Relaxed structures: amorphous SiO2/HfO2 with an oxide layer of 75% Te and 25% Mo

Each slab has the added oxide between SiO2 below and HfO2 above. Learned potentials melted, quenched and relaxed it. DFT then relaxed only its middle, for up to 12 steps.

A slab (Hf24Mo2O114Si24Te6), relaxed in r2SCAN:
170
Lattice="10.5 0 0 0 10.5 0 0 0 30" pbc="T T F"
O 2.17 0.05 5.203
O 4.675 0.869 5.229
O 9.89 1.242 5.163
O 7.197 1.579 5.406
O 4.207 8.718 5.565
O 5.341 3.475 5.684
Si 3.661 10.243 5.833
Si 0.76 0.581 5.856
Si 5.706 1.906 5.948
O 4.379 6.017 5.942
O 2.787 3.875 6.045
Si 8.631 1.666 6.156
Si 4.265 4.461 6.397
Si 4.683 7.5 6.555
O 0.191 9.733 6.563
O 8.65 3.185 6.745
O 0.354 4.46 6.713
O 1.183 1.843 6.781
O 6.298 7.531 6.817
Si 1.56 3.396 6.992
O 8.454 5.859 7.12
Si 9.352 4.511 7.349
O 8.646 0.603 7.398
O 3.704 10.429 7.458
O 5.608 1.663 7.565
Si 7.62 7.162 7.704
O 8.622 8.437 7.701
Si 9.533 9.768 7.705
O 3.813 7.754 7.911
O 4.452 4.374 8.022
Si 4.726 0.668 8.488
O 2.054 3.38 8.538
O 9.582 4.357 8.945
O 2.541 5.802 8.946
Si 3.213 4.35 9.062
O 7.151 6.92 9.226
O 10.127 9.99 9.164
Si 3.37 7.122 9.329
O 5.715 10.259 9.402
O 3.82 1.456 9.578
O 4.7 6.788 10.183
O 2.293 7.886 10.258
O 1.773 0.067 10.446
Si 10.095 4.712 10.439
O 0.077 6.265 10.418
O 3.513 4.047 10.604
Si 6.251 7.084 10.56
Si 0.242 10.12 10.624
Si 3.092 0.831 10.893
O 0.865 3.828 10.978
Si 5.701 10.032 11.025
Si 1.011 7.366 11.141
O 6.281 8.563 11.229
O 0.124 8.687 11.353
O 9.965 0.7 11.541
O 8.853 4.48 11.453
O 4.173 10.296 11.546
Si 2.334 3.572 11.625
O 6.844 6.125 11.676
O 6.64 0.558 11.889
O 2.67 2.008 11.922
O 1.495 6.794 12.568
Mo 7.677 4.906 12.897
O 6.238 4.019 13.04
O 2.511 4.407 12.987
Si 10.122 0.853 13.148
O 0.136 2.329 13.506
Te 6.843 1.117 13.709
Si 1.618 5.594 13.655
O 0.67 10.291 13.725
O 8.65 0.621 13.831
O 8.614 3.726 13.945
O 0.118 5.023 13.998
O 7.857 6.321 14.149
Si 10.233 3.485 14.59
O 6.37 10.107 14.65
O 9.801 8.283 14.689
O 2.256 6.148 14.994
O 4.265 2.846 15.338
Te 1.014 9.067 15.28
O 1.385 3.459 15.375
Te 2.528 1.967 15.47
Te 9.079 6.773 15.654
Te 4.758 4.687 15.814
O 3.751 10.254 15.887
O 9.511 2.942 15.997
O 0.713 0.046 16.411
O 7.944 7.778 16.618
O 3.446 7.645 16.682
Te 7.383 9.899 16.652
O 0.691 7.705 16.846
O 6.176 4.5 16.963
Hf 1.759 5.845 16.97
O 5.85 8.726 16.996
O 6.402 0.963 17.138
O 3.444 4.721 17.116
Mo 3.984 9.181 17.192
O 2.482 1.871 17.329
O 0.166 4.761 17.333
Si 9.689 3.5 17.509
O 8.341 3.673 18.399
O 2.505 9.537 18.396
Hf 1.167 0.85 18.522
O 10.395 2.418 18.547
O 7.53 9.722 18.72
O 2.244 6.539 18.764
O 4.895 9.829 18.933
O 10.362 9.83 18.905
O 5.249 2.827 19.044
O 4.979 6.385 19.027
O 7.436 6.381 18.977
O 10.032 6.66 18.967
Hf 6.322 4.695 19.119
Hf 6.16 1.046 19.177
Hf 0.876 8.018 19.19
Hf 6.333 8.011 19.342
O 2.535 1.144 20.031
O 7.795 1.282 20.234
O 2.569 4.417 20.288
Hf 9.155 2.957 20.388
Hf 3.49 6.217 20.384
Hf 8.996 9.929 20.427
Hf 3.731 2.907 20.47
Hf 8.876 6.268 20.454
Hf 3.549 9.795 20.507
O 7.667 4.441 20.631
O 2.431 8.133 20.652
O 7.752 8.197 20.713
O 4.981 0.991 20.906
O 10.251 1.12 20.883
O 5.012 4.623 20.88
O 10.198 4.606 20.906
O 5.005 8.217 20.898
O 10.269 8.236 20.939
O 3.844 2.87 22.55
O 9.095 2.863 22.546
O 9.089 6.373 22.547
O 9.086 9.874 22.544
O 3.837 6.379 22.554
O 3.835 9.877 22.551
O 1.123 2.871 22.738
O 6.372 2.872 22.738
O 1.115 6.373 22.745
O 6.364 6.374 22.748
O 1.113 9.874 22.745
O 6.363 9.872 22.746
Hf 0.001 1.123 23.03
Hf 5.251 1.123 23.033
Hf 0.007 4.619 23.029
Hf 5.255 4.62 23.035
Hf 0 8.124 23.031
Hf 5.249 8.125 23.039
Hf 2.588 2.871 24.132
Hf 7.84 2.868 24.129
Hf 2.586 6.373 24.136
Hf 7.839 6.371 24.131
Hf 2.584 9.874 24.135
Hf 7.836 9.872 24.131
O 3.879 1.124 24.508
O 9.129 1.118 24.504
O 3.883 4.622 24.503
O 9.134 4.617 24.497
O 3.878 8.129 24.511
O 9.13 8.123 24.502
O 1.437 1.127 24.56
O 6.689 1.125 24.559
O 1.443 4.62 24.558
O 6.695 4.619 24.559
O 1.437 8.124 24.558
O 6.69 8.122 24.561

A slab (Hf24Mo2O114Si24Te6), relaxed in r2SCAN:
170
Lattice="10.5 0 0 0 10.5 0 0 0 30" pbc="T T F"
O 2.688 8.373 5.103
O 5.634 8.903 5.142
O 8.114 7.74 5.2
O 8.917 5.226 5.435
O 0.233 7.231 5.424
O 9.83 2.774 5.647
O 2.514 5.866 5.773
Si 4.132 8.754 5.805
O 1.936 1.716 5.923
O 7.098 3.295 5.851
Si 9.237 6.753 5.863
Si 7.04 8.724 5.947
Si 1.753 7.309 5.95
O 4.581 2.198 6.112
Si 8.638 3.799 6.148
O 4.945 4.82 6.093
O 7.721 10.191 6.166
O 3.812 10.216 6.412
O 10.269 0.332 6.519
Si 0.407 1.832 6.474
Si 5.612 3.394 6.516
Si 3.354 1.25 6.624
Si 3.883 5.871 6.668
O 4.424 7.41 6.693
Si 8.854 0.055 7.278
O 9.16 6.843 7.486
O 6.888 8.104 7.468
O 1.863 7.658 7.57
O 8.757 3.938 7.775
O 0.353 2.418 8.013
O 8.46 1.379 8.128
O 5.71 3.415 8.121
O 3.043 1.366 8.192
O 3.432 5.638 8.223
Si 8.254 7.881 8.34
O 9.001 9.326 8.323
Si 9.342 2.672 8.606
Si 2.546 6.866 8.848
Si 3.346 1.742 9.729
Si 5.508 3.79 9.677
O 7.838 7.248 9.743
O 3.594 7.794 9.68
O 1.419 6.318 9.888
O 4.026 3.204 10.011
O 5.796 5.384 10.015
O 4.489 0.645 10.165
O 9.26 2.948 10.185
O 1.924 1.58 10.521
O 6.642 3.007 10.566
O 2.007 9.52 10.647
Si 7.026 6.228 10.703
Si 3.132 8.455 11.082
Si 8.082 3.482 11.165
O 8.063 5.107 11.251
Si 1.414 0.321 11.411
Si 1.141 6.586 11.483
Si 5.064 0.082 11.554
O 10.431 7.657 11.594
O 6.576 9.972 11.554
O 10.344 10.389 11.633
O 6.534 7.213 11.914
O 4.259 9.215 11.926
O 2.503 7.31 12.04
O 0.835 5.297 12.374
Si 6.925 8.687 12.5
Si 10.07 8.97 12.457
O 4.899 1.254 12.636
O 8.373 2.901 12.645
O 2.776 3.379 12.679
O 8.493 8.817 12.794
O 2.09 0.472 12.87
Mo 1.524 4.055 13.677
O 0.387 2.794 13.835
O 0.379 9.095 13.854
O 6.15 8.782 13.955
O 6.237 3.309 14.063
Si 7.841 3.251 14.132
Te 4.519 2.314 14.195
O 8.165 4.788 14.611
Hf 1.87 10.299 14.665
Te 9.099 0.449 14.917
O 3.553 9.183 15.022
O 5.612 0.845 15.076
O 2.587 4.043 15.164
O 0.439 5.415 15.19
O 2.975 1.374 15.296
O 8.408 2.214 15.258
Te 6.771 5.873 15.363
Te 5.325 9.532 15.514
O 0.277 0.616 15.709
O 7.979 7.172 15.823
O 8.303 10.041 16.337
O 4.771 3.021 16.636
Hf 2.708 2.811 16.891
Mo 0.044 5.549 16.892
O 9.059 4.784 17.088
O 6.317 5.209 17.089
O 10.4 7.413 17.132
O 1.303 4.239 17.478
Hf 8.505 8.297 17.521
O 2.134 1.248 17.841
O 6.449 8.114 17.79
Te 5.42 3.845 18.29
O 3.541 3.683 18.672
O 8.391 6.864 18.989
O 10.476 9.386 19.068
O 8.282 2.246 19.208
O 0.182 5.876 19.158
O 2.634 6.247 19.176
O 2.561 9.305 19.19
O 7.928 9.673 19.168
Te 6.91 0.84 19.372
Hf 1.262 0.547 19.503
O 5.391 5.508 19.537
Hf 6.477 7.276 19.541
Hf 1.228 7.739 19.539
O 0.613 2.514 19.575
Hf 1.467 4.341 19.65
O 5.306 0.1 20.192
O 4.959 7.851 20.683
Hf 9.4 2.606 20.827
Hf 9.192 5.937 20.783
Hf 3.77 6.135 20.792
Hf 9.191 9.428 20.818
Hf 3.774 9.57 20.794
O 10.213 0.65 20.964
O 10.34 7.732 21.027
O 2.453 0.589 21.13
O 10.48 4.366 21.097
O 7.674 0.746 21.163
O 7.941 4.367 21.152
O 2.685 4.48 21.216
O 7.708 7.737 21.219
O 2.47 7.755 21.248
O 3.694 2.546 22.89
O 8.945 2.538 22.892
O 3.7 6.038 22.89
O 8.949 6.041 22.889
O 3.699 9.536 22.893
O 8.948 9.538 22.892
O 1.169 2.539 23.087
O 6.419 2.54 23.086
O 1.175 6.041 23.081
O 6.424 6.041 23.089
O 1.172 9.54 23.087
O 6.422 9.539 23.084
Hf 2.285 0.79 23.376
Hf 7.536 0.79 23.376
Hf 2.288 4.291 23.374
Hf 7.536 4.29 23.375
Hf 2.291 7.791 23.376
Hf 7.54 7.79 23.377
Hf 4.948 2.54 24.473
Hf 10.199 2.538 24.476
Hf 4.953 6.039 24.476
Hf 10.206 6.039 24.471
Hf 4.956 9.538 24.474
Hf 10.203 9.537 24.475
O 3.659 0.795 24.845
O 8.908 0.79 24.849
O 8.909 4.293 24.846
O 3.664 7.789 24.85
O 8.915 7.791 24.849
O 0.849 0.788 24.903
O 6.099 0.788 24.899
O 0.849 4.29 24.897
O 3.656 4.293 24.85
O 6.098 4.288 24.9
O 0.856 7.788 24.899
O 6.105 7.791 24.901

A slab (Hf24Mo2O114Si24Te6), relaxed in r2SCAN:
170
Lattice="10.5 0 0 0 10.5 0 0 0 30" pbc="T T F"
O 8.064 9.692 5.024
O 6.904 7.275 5.265
O 8.141 2.042 5.465
O 1.685 6.778 5.535
O 9.667 7.594 5.54
O 1.143 9.414 5.529
O 4.306 6.373 5.662
Si 8.178 8.204 5.729
O 1.596 1.596 5.843
O 2.412 4.269 5.903
Si 8.206 0.493 6.019
Si 0.683 7.931 6.063
O 10.346 3.455 6.218
Si 2.838 5.842 6.189
Si 5.647 7.048 6.317
Si 0.858 0.258 6.411
O 9.749 0.4 6.533
Si 1.409 3.101 6.476
Si 8.802 3.103 6.542
O 8.108 4.556 6.717
O 5.395 8.51 7.047
O 6.993 0.261 7.114
O 7.948 8.412 7.35
O 6.148 6.028 7.466
O 0.767 7.976 7.693
O 2.857 6.079 7.783
Si 6.639 9.309 7.782
O 8.52 2.298 7.938
O 1.36 10.481 7.934
Si 7.375 5.182 8.034
O 1.627 2.932 8.063
Si 0.899 9.18 8.784
O 6.852 3.969 8.968
O 8.271 6.07 9.068
Si 7.418 2.462 9.209
Si 3.17 5.846 9.329
O 6.462 9.202 9.33
O 5.949 1.741 9.534
Si 2.319 3.096 9.514
O 3.42 4.277 9.518
O 10.019 9.291 9.581
O 3.203 1.789 9.841
O 2.099 8.894 9.832
O 4.453 6.594 9.987
O 1.877 6.366 10.182
Si 4.646 1.456 10.496
O 8.339 1.991 10.487
O 1.204 3.518 10.615
Si 8.463 6.17 10.689
O 4.595 10.34 10.738
Si 5.97 9.494 10.818
O 9.784 5.295 11.033
Si 1.931 7.782 11.002
O 8.646 7.734 11.137
Si 9.777 8.886 11.136
O 7.209 5.552 11.49
O 7.095 10.386 11.465
Si 4.614 7.026 11.551
O 5.755 8.146 11.649
Si 8.316 0.883 11.694
Si 0.461 4.451 11.707
O 0.593 8.185 11.802
O 9.56 10.334 11.832
O 4.71 2.097 12.019
O 3.208 7.755 11.987
O 1.387 5.455 12.622
O 4.82 5.83 12.623
O 10.299 3.426 12.84
O 8.11 1.582 13.116
O 2.17 2.155 13.135
Te 6.523 5.2 13.334
Te 3.997 0.911 13.468
O 5.808 0.305 13.767
O 7.032 6.753 14.091
Si 1.193 5.801 14.208
Te 0.818 2.651 14.26
Si 7.154 1.051 14.351
O 10.167 6.215 14.51
O 2.177 6.95 14.8
O 1.491 4.327 14.936
O 6.785 2.468 15.045
Te 3.875 7.866 15.012
O 3.993 1.77 15.099
O 5.009 4.417 15.186
O 7.911 0.005 15.268
Te 9.021 7.2 15.802
O 0.345 9.739 15.754
O 3.494 9.447 15.915
Mo 5.476 3.117 16.276
O 8.162 5.658 16.344
O 4.298 6.847 16.506
O 5.863 0.953 17.035
O 6.937 8.408 16.977
Mo 0.311 0.041 17.249
O 1.834 1.044 17.159
O 9.413 1.142 17.2
O 10.292 7.026 17.247
O 4.086 2.688 17.345
Hf 7.565 10.264 17.255
Hf 3.899 0.587 17.384
O 6.541 3.954 17.387
O 10.228 4.351 17.845
Te 1.396 5.169 17.801
Hf 5.43 7.455 18.041
O 9.351 9.298 18.051
Hf 8.336 4.941 18.282
O 4.88 9.344 18.444
O 1.346 9.467 18.646
O 2.064 3.828 18.901
O 6.901 6.41 18.915
O 1.454 6.594 19.143
Hf 10.366 7.993 19.235
O 7.18 10.422 19.308
O 7.911 3.402 19.445
O 3.613 0.761 19.48
O 4.244 6.715 19.512
O 9.235 6.198 19.72
O 10.275 0.303 20.301
O 4.628 3.39 20.319
Hf 5.23 10.107 20.284
Hf 1.914 10.327 20.462
Hf 6.51 3.302 20.741
Hf 2.724 3.363 20.71
Hf 2.777 7.021 20.743
O 8.991 8.48 20.707
Hf 7.639 6.916 20.763
O 3.627 9.021 20.845
Hf 8.484 10.391 20.812
O 1.196 8.418 21.089
O 6.462 8.627 21.203
O 6.54 1.331 21.288
O 1.741 1.689 21.266
O 2.012 5.146 21.3
O 6.702 5.197 21.357
O 7.952 3.349 22.919
O 2.696 3.352 22.911
O 2.7 6.848 22.911
O 7.951 6.842 22.916
O 2.696 10.345 22.91
O 7.945 10.351 22.918
O 5.421 3.348 23.104
O 0.172 3.352 23.115
O 5.424 6.848 23.113
O 0.173 6.852 23.108
O 0.166 10.348 23.102
O 5.42 10.351 23.113
Hf 1.282 1.598 23.391
Hf 6.536 1.6 23.402
Hf 1.287 5.102 23.396
Hf 6.538 5.097 23.399
Hf 1.286 8.602 23.393
Hf 6.534 8.599 23.399
Hf 3.948 3.348 24.495
Hf 9.2 3.349 24.506
Hf 3.948 6.847 24.499
Hf 9.201 6.848 24.501
Hf 3.945 10.348 24.497
Hf 9.2 10.347 24.5
O 2.649 1.598 24.863
O 5.09 1.603 24.923
O 7.902 1.602 24.878
O 10.344 1.594 24.919
O 2.651 5.103 24.873
O 5.093 5.094 24.918
O 7.903 5.098 24.877
O 10.346 5.103 24.924
O 2.653 8.6 24.868
O 5.094 8.598 24.923
O 7.905 8.598 24.869
O 10.347 8.601 24.921

A slab (Hf24Mo2O114Si24Te6), relaxed in r2SCAN:
170
Lattice="10.5 0 0 0 10.5 0 0 0 30" pbc="T T F"
O 3.106 8.949 5.064
O 0.48 10.253 5.093
O 5.95 8.423 5.215
O 4.925 0.256 5.544
Si 4.584 9.181 5.742
O 8.492 9.428 5.652
O 8.967 1.576 5.793
Si 1.683 9.349 5.787
O 7.892 6.78 5.89
Si 9.61 0.079 5.971
Si 7.364 8.308 6.059
O 0.907 7.991 6.18
O 6.48 2.259 6.308
O 8.209 4.13 6.483
O 10.202 5.732 6.603
Si 5.309 1.259 6.748
Si 8.014 2.541 6.715
Si 8.597 5.654 6.834
O 3.987 2.076 7.117
O 2.145 10.183 7.099
Si 0.682 6.831 7.259
O 4.511 8.769 7.336
O 10.131 0.107 7.529
O 2.105 6.207 7.63
O 7.072 8.589 7.642
O 5.833 0.377 8.011
Si 1.116 0.447 8.092
O 1.533 2.036 8.077
O 8.243 2.182 8.287
Si 3.064 2.583 8.315
Si 5.747 9.278 8.281
O 3.358 4.165 8.383
O 8.265 6.064 8.384
O 0.012 7.313 8.663
Si 2.675 5.5 8.95
Si 9.321 6.594 9.472
O 1.116 10.478 9.62
O 3.437 1.932 9.742
O 3.871 6.344 9.696
O 5.771 8.935 9.837
Si 8.145 2.434 9.917
O 2.677 8.481 9.988
O 1.874 4.894 10.267
O 9.917 5.364 10.268
O 9.538 1.693 10.377
O 6.757 1.726 10.516
O 8.729 7.681 10.506
O 8.117 3.863 10.658
Si 1.898 9.653 10.725
Si 3.402 7.341 10.877
Si 3.006 1.679 11.269
Si 5.762 8.87 11.438
O 2.95 0.079 11.527
O 1.463 2.151 11.635
Si 9.328 4.659 11.658
Si 5.884 1.486 11.85
Si 10.318 1.916 11.782
O 4.486 8.005 11.844
O 0.912 9.043 11.824
Si 1.767 5.247 11.876
O 4.394 2.135 12.024
O 2.39 6.729 11.956
O 5.704 10.365 12.034
Si 8.359 7.419 12.059
O 6.914 8.1 12.237
O 8.36 5.836 12.393
O 9.628 3.188 12.481
O 0.306 5.218 12.489
O 9.954 0.569 12.64
O 2.816 4.343 12.83
Si 10.395 9.546 12.933
O 9.276 8.38 13.018
O 6.721 1.821 13.232
Te 7.06 0.268 14.35
O 0.467 9.621 14.459
Te 3.018 4.108 14.733
O 4.815 3.68 14.808
O 3.436 6.007 15.019
O 2.825 1.653 15.059
Te 6.732 4.399 15.227
Te 3.51 0.002 15.386
O 5.463 0.417 15.369
O 8.503 5.332 15.418
O 8.1 1.229 15.49
O 8.266 8.742 15.658
Te 10.275 4.779 15.758
O 0.135 7.181 15.845
Mo 9.984 8.779 15.828
O 6.021 5.938 16.173
O 9.873 2.989 16.271
Te 4.266 6.442 16.786
O 6.912 3.496 16.867
O 3.445 10.31 17.229
Hf 8.441 2.13 17.323
O 3.454 4.871 17.334
O 10.357 9.686 17.292
O 10.417 5.268 17.503
O 7.18 0.424 17.965
O 9.377 1.269 18.897
O 8.51 3.564 18.948
O 5.102 6.208 18.918
O 5.392 8.879 18.922
O 1.679 8.86 19.113
O 1.656 0.859 19.185
O 1.603 3.622 19.183
O 5.125 3.679 19.234
O 1.681 6.116 19.283
O 8.535 6.121 19.292
O 8.472 9.18 19.307
Hf 3.304 10.147 19.329
O 5.098 0.772 19.398
Mo 6.728 10.018 19.411
Hf 0.001 10.051 19.381
Hf 3.298 4.738 19.477
Hf 6.87 4.757 19.484
Hf 10.432 4.902 19.457
Hf 8.753 2.204 20.649
Hf 5.13 7.414 20.635
Hf 1.604 2.204 20.68
Hf 5.085 2.266 20.711
Hf 1.673 7.507 20.671
Hf 8.613 7.531 20.697
O 3.503 8.61 20.749
O 10.379 8.578 20.825
O 7.077 0.678 20.921
O 6.95 3.269 20.91
O 10.321 3.39 20.915
O 6.795 8.56 20.945
O 3.348 3.318 20.971
O 3.306 0.81 21.123
O 10.371 0.783 21.141
O 3.482 6.046 21.109
O 6.735 5.974 21.107
O 10.38 6.107 21.136
O 1.629 1.924 22.781
O 5.131 1.923 22.785
O 8.631 1.924 22.785
O 1.632 7.176 22.79
O 5.131 7.171 22.788
O 8.634 7.176 22.787
O 1.634 4.648 22.98
O 5.133 4.645 22.981
O 8.634 4.648 22.985
O 1.634 9.896 22.983
O 5.134 9.895 22.979
O 8.632 9.896 22.981
Hf 3.385 0.509 23.265
Hf 6.884 0.511 23.268
Hf 10.382 0.511 23.266
Hf 3.384 5.762 23.27
Hf 6.884 5.76 23.269
Hf 10.383 5.763 23.272
Hf 1.633 3.173 24.367
Hf 5.132 3.173 24.371
Hf 8.633 3.173 24.37
Hf 1.632 8.425 24.375
Hf 5.133 8.424 24.371
Hf 8.632 8.425 24.372
O 3.383 1.877 24.735
O 6.884 1.877 24.742
O 10.383 1.878 24.738
O 3.384 7.128 24.743
O 6.883 7.128 24.741
O 10.382 7.129 24.746
O 3.383 4.319 24.795
O 6.882 4.319 24.797
O 10.386 4.318 24.794
O 3.384 9.57 24.795
O 6.881 9.569 24.796
O 10.382 9.572 24.794

A slab (Hf24Mo2O114Si24Te6), relaxed in r2SCAN:
170
Lattice="10.5 0 0 0 10.5 0 0 0 30" pbc="T T F"
O 5.563 3.87 5.087
O 8.309 4.967 5.101
O 2.836 3.386 5.321
O 0.028 6.51 5.36
O 0.514 9.245 5.476
O 0.252 3.848 5.584
O 1.137 1.319 5.779
Si 7.028 4.199 5.789
Si 9.777 5.136 5.823
O 6.629 0.207 5.981
O 9.182 0.542 6
O 7.637 2.713 5.997
Si 4.324 3.213 5.963
O 4.456 1.588 6.092
Si 1.472 2.885 6.057
O 4.326 9.26 6.14
Si 0.607 7.782 6.19
Si 0.201 0.11 6.311
Si 5.103 0.162 6.533
Si 7.81 1.194 6.497
O 2.194 7.564 6.509
O 6.644 5.121 7.084
Si 3.623 8.075 7.079
O 4.559 6.758 7.293
O 4.365 4.037 7.385
O 9.522 5.233 7.41
O 10.154 7.907 7.514
O 1.792 2.909 7.649
Si 5.218 5.362 7.852
O 0.399 10.289 7.933
O 5.194 0.178 8.141
O 7.838 1.337 8.098
O 3.38 8.829 8.505
Si 10.381 8.952 8.746
Si 9.021 5.039 8.942
O 3.062 0.873 9.057
Si 2.228 2.245 9.051
O 8.064 3.723 9.169
Si 4.105 10.091 9.214
Si 7.375 2.268 9.345
O 5.444 5.515 9.395
O 5.806 2.658 9.628
O 9.108 9.489 9.609
O 8.45 6.394 9.653
O 10.355 4.607 9.769
O 0.883 1.925 9.898
O 3.185 3.308 9.863
O 0.914 8.235 9.862
O 5.405 9.187 10.03
O 7.795 1.296 10.574
Si 4.595 3.053 10.626
Si 5.019 5.86 10.883
Si 8.621 10.424 10.895
O 3.813 6.982 10.979
O 3.449 9.992 11.062
Si 10.482 4.727 11.367
Hf 8.229 7.352 11.442
Si 0.926 7.566 11.382
Si 0.546 1.75 11.462
O 4.857 4.403 11.541
O 1.075 5.926 11.54
O 6.151 6.833 11.547
O 9.932 0.585 11.655
O 4.425 1.84 11.667
Te 4.799 8.529 11.666
O 7.714 9.337 11.69
O 0.236 3.257 12.01
O 9.015 5.22 11.998
O 9.994 7.946 11.96
Si 3.359 0.761 12.165
O 1.855 1.264 12.298
O 1.988 8.157 12.503
O 3.948 0.186 13.544
O 7.944 6.911 13.497
Te 8.26 5.088 13.9
Si 1.987 7.886 14.127
O 9.985 4.595 14.434
O 3.451 7.124 14.424
O 3.838 3.073 14.457
O 0.774 7.08 14.724
O 2.169 9.339 14.858
Si 3.515 10.239 15.049
O 4.78 9.263 15.514
Mo 2.855 3.079 15.833
O 2.082 4.732 15.805
O 8.384 5.955 15.809
O 1.114 2.243 15.853
Hf 0.237 5.549 16.05
Te 4.538 7.428 15.984
O 3.212 0.911 16.079
Te 8.438 7.862 16.062
O 10.024 7.452 17.049
Te 0.938 0.767 17.083
O 3.239 7.752 17.222
O 7 7.927 17.237
O 3.779 3.196 17.325
O 10.334 4.465 17.602
O 9.864 1.536 17.744
O 6.992 2.547 17.657
O 1.796 1.626 18.582
Hf 10.407 3.105 19.048
O 1.51 6.784 19.073
O 5.117 6.848 19.09
O 8.404 9.422 19.142
O 1.843 9.491 19.073
O 5.259 4.133 19.188
O 8.604 6.737 19.17
O 5.069 9.341 19.16
Mo 6.724 2.905 19.268
O 1.735 4.012 19.329
Te 10.296 7.794 19.313
Hf 3.357 8.052 19.349
O 5.146 1.675 19.362
Hf 3.457 2.875 19.43
O 8.444 3.808 19.356
Hf 6.807 8.092 19.414
O 10.326 1.355 20.401
O 7.318 1.534 20.397
Hf 1.545 0.199 20.61
Hf 5.005 0.133 20.671
Hf 8.714 0.101 20.678
Hf 8.542 5.372 20.738
Hf 1.623 5.456 20.715
Hf 5.135 5.561 20.706
O 3.188 1.379 20.801
O 3.321 6.644 20.859
O 10.338 6.643 20.928
O 6.865 6.692 20.941
O 3.471 4.118 21.127
O 10.337 4.142 21.068
O 3.385 9.343 21.127
O 6.784 9.453 21.134
O 6.799 4.156 21.177
O 10.394 9.392 21.165
O 1.598 0.024 22.799
O 5.103 0.022 22.799
O 8.601 0.026 22.8
O 1.607 5.275 22.813
O 5.106 5.274 22.813
O 8.608 5.279 22.819
O 1.602 2.748 23.004
O 5.105 2.747 23.001
O 8.604 2.751 23.008
O 1.607 7.995 22.996
O 5.105 7.993 22.997
O 8.605 7.998 23.005
Hf 3.354 3.863 23.293
Hf 6.854 3.865 23.298
Hf 10.355 3.866 23.3
Hf 3.355 9.111 23.279
Hf 6.854 9.111 23.283
Hf 10.356 9.113 23.281
Hf 1.601 1.273 24.387
Hf 5.103 1.273 24.386
Hf 8.601 1.273 24.389
Hf 1.608 6.528 24.394
Hf 5.105 6.527 24.395
Hf 8.607 6.53 24.401
O 3.352 2.421 24.817
O 6.851 2.42 24.82
O 10.352 2.42 24.822
O 3.358 5.231 24.768
O 6.855 5.232 24.773
O 10.363 5.232 24.776
O 3.356 7.676 24.815
O 6.854 7.675 24.817
O 10.359 7.676 24.815
O 3.353 10.48 24.751
O 6.851 10.478 24.756
O 10.35 10.478 24.756
